Relaxed surfaces of Fe3PtB2 (P-1)

Miller indices refer to the conventional cell with roughly a = 4.2 Å, b = 4.2 Å, c = 7.2 Å, alpha = 81.5°, beta = 81.5°, gamma = 89.0°. A slab's termination, or an adsorbate's site, needn't be the most stable one. Unless it was free, the lattice is the bulk crystal's, which may come from another functional.

A (101) slab (8 B, 12 Fe and 4 Pt atoms, net moment 30.6 μB), relaxed in r2SCAN:
24
Lattice="4.1426 0 0 1.0575 7.7645 0 0 0 21.1393" pbc="T T F"
Fe 3.594 3.041 7.387
B 4.645 6.497 7.545
Fe 1.501 4.701 7.822
B 3.582 5.187 7.826
Fe 2.553 7.046 7.845
Pt 3.575 0.647 8.339
Pt 1.513 2.262 8.837
B 2.588 5.587 9.365
Fe 3.601 3.743 9.651
Fe 4.626 6.139 9.717
B 1.524 4.237 9.879
Fe 2.581 7.626 10.251
Fe 3.592 1.34 10.888
B 4.649 4.729 11.26
Fe 1.548 2.828 11.423
Fe 2.573 5.224 11.488
B 3.586 3.379 11.774
Pt 4.661 6.704 12.303
Pt 1.541 0.555 12.8
Fe 3.62 1.92 13.294
B 2.591 3.78 13.313
Fe 4.673 4.266 13.317
B 1.528 2.47 13.594
Fe 2.58 5.926 13.752

A (101) slab with O added as an adsorbate (16 B, 24 Fe, 1 O and 8 Pt atoms, net moment 62.1 μB), relaxed in r2SCAN with the first 24 atoms held:
49
Lattice="-8.2852 0 0 3.0851 -7.7645 0 0 0 21.1393" pbc="T T F"
Fe -5.749 -4.724 6.137
Fe -1.607 -4.724 6.137
B -4.697 -1.268 6.295
B -0.555 -1.268 6.295
Fe -3.7 -3.064 6.572
Fe 0.443 -3.064 6.572
B -5.761 -2.578 6.576
B -1.618 -2.578 6.576
Fe -6.79 -0.718 6.595
Fe -2.647 -0.718 6.595
Pt -1.625 -7.118 7.089
Pt 2.517 -7.118 7.089
Pt -3.688 -5.502 7.587
Pt 0.455 -5.502 7.587
B -6.755 -2.177 8.115
B -2.612 -2.177 8.115
Fe -5.742 -4.022 8.401
Fe -1.599 -4.022 8.401
Fe -4.717 -1.626 8.467
Fe -0.574 -1.626 8.467
B -3.676 -3.527 8.629
B 0.467 -3.527 8.629
Fe -6.761 -0.138 9.001
Fe -2.619 -0.138 9.001
Fe -1.601 -6.427 9.632
Fe 2.531 -6.43 9.638
B -4.67 -3.043 10.031
B -0.549 -3.049 10.05
Fe -3.638 -4.954 10.176
Fe 0.49 -4.942 10.175
Fe -6.766 -2.531 10.233
Fe -2.617 -2.53 10.245
B -5.752 -4.387 10.514
B -1.616 -4.392 10.498
Pt -4.676 -1.066 11.047
Pt -0.538 -1.075 11.066
Pt -3.655 -7.209 11.549
Pt 0.481 -7.212 11.532
Fe -5.706 -5.856 12.04
Fe -1.602 -5.786 11.993
B 1.547 -3.988 12.034
Fe -4.639 -3.524 12.076
Fe -0.516 -3.495 12.167
B 0.486 -5.31 12.303
B -3.619 -5.289 12.383
Fe -6.724 -1.828 12.488
Fe -2.69 -1.756 12.569
B -2.705 -4.039 12.994
O -1.914 -3.194 13.671

A (101) slab with O added as an adsorbate (16 B, 24 Fe, 1 O and 8 Pt atoms, net moment 62.1 μB), relaxed in r2SCAN with the first 24 atoms held:
49
Lattice="-8.2852 0 0 3.0851 -7.7645 0 0 0 21.1393" pbc="T T F"
Fe -5.749 -4.724 6.137
Fe -1.607 -4.724 6.137
B -4.697 -1.268 6.295
B -0.555 -1.268 6.295
Fe -3.7 -3.064 6.572
Fe 0.443 -3.064 6.572
B -5.761 -2.578 6.576
B -1.618 -2.578 6.576
Fe -6.79 -0.718 6.595
Fe -2.647 -0.718 6.595
Pt -1.625 -7.118 7.089
Pt 2.517 -7.118 7.089
Pt -3.688 -5.502 7.587
Pt 0.455 -5.502 7.587
B -6.755 -2.177 8.115
B -2.612 -2.177 8.115
Fe -5.742 -4.022 8.401
Fe -1.599 -4.022 8.401
Fe -4.717 -1.626 8.467
Fe -0.574 -1.626 8.467
B -3.676 -3.527 8.629
B 0.467 -3.527 8.629
Fe -6.761 -0.138 9.001
Fe -2.619 -0.138 9.001
Fe -5.747 -6.368 9.591
Fe -1.611 -6.433 9.63
B -4.688 -3.018 10.029
B -0.547 -3.048 10.019
Fe -3.664 -4.934 10.174
Fe 0.493 -4.947 10.181
Fe -6.784 -2.521 10.276
Fe -2.614 -2.508 10.279
B -5.755 -4.365 10.526
B -1.621 -4.395 10.516
Pt -0.531 -0.919 10.835
Pt -4.681 -1.12 11.16
Pt -3.627 -7.233 11.55
Pt 0.454 -7.245 11.561
Fe -5.719 -5.867 12.006
Fe -1.58 -5.864 12.046
B -2.628 -4.001 12.017
B 1.532 -4.011 12.027
Fe -4.686 -3.508 12.115
Fe -0.549 -3.545 12.093
B -3.677 -5.313 12.328
B 0.489 -5.328 12.323
Fe -2.364 -1.853 12.644
Fe -6.996 -1.838 12.626
O -0.534 -2.077 13.309

A (101) slab (16 B, 24 Fe and 8 Pt atoms, net moment 61.1 μB), relaxed in r2SCAN with the first 24 atoms held:
48
Lattice="-8.2852 0 0 3.0851 -7.7645 0 0 0 21.1393" pbc="T T F"
Fe -5.749 -4.724 6.137
Fe -1.607 -4.724 6.137
B -4.697 -1.268 6.295
B -0.555 -1.268 6.295
Fe -3.7 -3.064 6.572
Fe 0.443 -3.064 6.572
B -5.761 -2.578 6.576
B -1.618 -2.578 6.576
Fe -6.79 -0.718 6.595
Fe -2.647 -0.718 6.595
Pt -1.625 -7.118 7.089
Pt 2.517 -7.118 7.089
Pt -3.688 -5.502 7.587
Pt 0.455 -5.502 7.587
B -6.755 -2.177 8.115
B -2.612 -2.177 8.115
Fe -5.742 -4.022 8.401
Fe -1.599 -4.022 8.401
Fe -4.717 -1.626 8.467
Fe -0.574 -1.626 8.467
B -3.676 -3.527 8.629
B 0.467 -3.527 8.629
Fe -6.761 -0.138 9.001
Fe -2.619 -0.138 9.001
Fe -1.609 -6.423 9.638
Fe 2.533 -6.423 9.64
B -4.693 -3.034 10.01
B -0.55 -3.034 10.01
Fe -3.653 -4.936 10.173
Fe 0.49 -4.936 10.173
Fe -6.77 -2.536 10.239
Fe -2.628 -2.537 10.239
B -5.757 -4.382 10.525
B -1.615 -4.382 10.525
Pt -4.684 -1.058 11.052
Pt -0.542 -1.058 11.052
Pt 0.48 -7.207 11.55
Pt -3.662 -7.207 11.552
Fe -5.724 -5.844 12.045
Fe -1.582 -5.841 12.041
B -2.61 -3.981 12.063
B 1.532 -3.983 12.06
Fe -4.67 -3.496 12.068
Fe -0.528 -3.493 12.069
B -3.671 -5.292 12.345
B 0.468 -5.292 12.343
Fe -6.764 -1.837 12.503
Fe -2.62 -1.835 12.503
